Relaxed surfaces of SnRh3Sc4 (P4/mmm)

Miller indices refer to the conventional cell with roughly a = 4.5 Å, c = 7.1 Å. A slab's termination, or an adsorbate's site, needn't be the most stable one. Unless it was free, the lattice is the bulk crystal's, which may come from another functional.

A (112) slab (9 Rh, 12 Sc and 3 Sn atoms), relaxed in RPBE with the first 8 atoms held:
24
Lattice="6.4876 0 0 0 9.6583 0 0 0 19.896" pbc="T T F"
Sc 1.622 0.602 9.853
Sc 4.866 0.602 9.853
Rh 0 3.122 9.948
Sn 3.244 3.122 9.948
Rh 0 7.951 9.948
Rh 3.244 7.951 9.948
Sc 1.622 5.641 10.043
Sc 4.866 5.641 10.043
Sn 0 5.38 7.223
Sc 1.589 2.834 7.473
Sc 4.899 2.834 7.473
Sc 1.649 7.937 7.628
Sc 4.839 7.937 7.628
Rh 0 0.604 7.733
Rh 3.244 0.598 7.755
Rh 3.244 5.474 7.879
Rh 3.244 0.769 12.017
Rh 3.244 5.645 12.141
Rh 0 5.639 12.163
Sc 1.649 7.965 12.268
Sc 4.839 7.965 12.268
Sc 1.589 3.409 12.423
Sc 4.899 3.409 12.423
Sn 0 0.863 12.673

A (112) slab (9 Rh, 12 Sc and 3 Sn atoms), relaxed in RPBE with the first 14 atoms held:
24
Lattice="6.4876 0 0 0 9.6583 0 0 0 19.896" pbc="T T F"
Sn 0 5.38 5.973
Sc 1.589 2.834 6.223
Sc 4.899 2.834 6.223
Sc 1.649 7.937 6.378
Sc 4.839 7.937 6.378
Rh 0 0.604 6.483
Rh 3.244 0.598 6.505
Rh 3.244 5.474 6.629
Sc 1.622 0.602 8.603
Sc 4.866 0.602 8.603
Rh 0 3.122 8.698
Sn 3.244 3.122 8.698
Rh 0 7.951 8.698
Rh 3.244 7.951 8.698
Sc 1.593 5.612 8.67
Sc 4.895 5.612 8.67
Rh 3.244 0.789 10.754
Rh 0 5.625 10.837
Rh 3.244 5.601 10.785
Sc 1.646 7.912 10.985
Sc 4.841 7.912 10.985
Sc 1.587 3.411 11.153
Sc 4.901 3.411 11.153
Sn 0 0.841 11.42

A (112) slab with N added as an adsorbate (1 N, 9 Rh, 12 Sc and 3 Sn atoms), relaxed in RPBE with the first 14 atoms held:
25
Lattice="6.4876 0 0 0 9.6583 0 0 0 19.896" pbc="T T F"
Sn 0 5.38 5.973
Sc 1.589 2.834 6.223
Sc 4.899 2.834 6.223
Sc 1.649 7.937 6.378
Sc 4.839 7.937 6.378
Rh 0 0.604 6.483
Rh 3.244 0.598 6.505
Rh 3.244 5.474 6.629
Sc 1.622 0.602 8.603
Sc 4.866 0.602 8.603
Rh 0 3.122 8.698
Sn 3.244 3.122 8.698
Rh 0 7.951 8.698
Rh 3.244 7.951 8.698
Sc 1.605 5.634 8.737
Sc 4.883 5.634 8.737
Rh 3.244 0.648 10.747
Rh 0 5.768 10.85
Rh 3.244 5.897 10.894
Sc 1.657 8.016 11.005
Sc 4.831 8.016 11.005
Sn 0 0.916 11.322
Sc 1.634 3.471 11.329
Sc 4.854 3.471 11.329
N 3.244 4.266 12.094

A (112) slab with N added as an adsorbate (1 N, 9 Rh, 12 Sc and 3 Sn atoms), relaxed in RPBE with the first 14 atoms held:
25
Lattice="6.4876 0 0 0 9.6583 0 0 0 19.896" pbc="T T F"
Sn 0 5.38 5.973
Sc 1.589 2.834 6.223
Sc 4.899 2.834 6.223
Sc 1.649 7.937 6.378
Sc 4.839 7.937 6.378
Rh 0 0.604 6.483
Rh 3.244 0.598 6.505
Rh 3.244 5.474 6.629
Sc 1.622 0.602 8.603
Sc 4.866 0.602 8.603
Rh 0 3.122 8.698
Sn 3.244 3.122 8.698
Rh 0 7.951 8.698
Rh 3.244 7.951 8.698
Sc 1.592 5.62 8.721
Sc 4.88 5.597 8.718
N 1.466 0.677 10.791
Rh 3.574 0.682 10.838
Rh 0.045 5.515 10.819
Rh 3.149 5.513 10.794
Sc 1.482 2.762 11.048
Sc 4.788 7.775 11.008
Sc 1.534 8.244 11.004
Sc 4.905 3.383 11.15
Sn 5.983 0.684 12.102
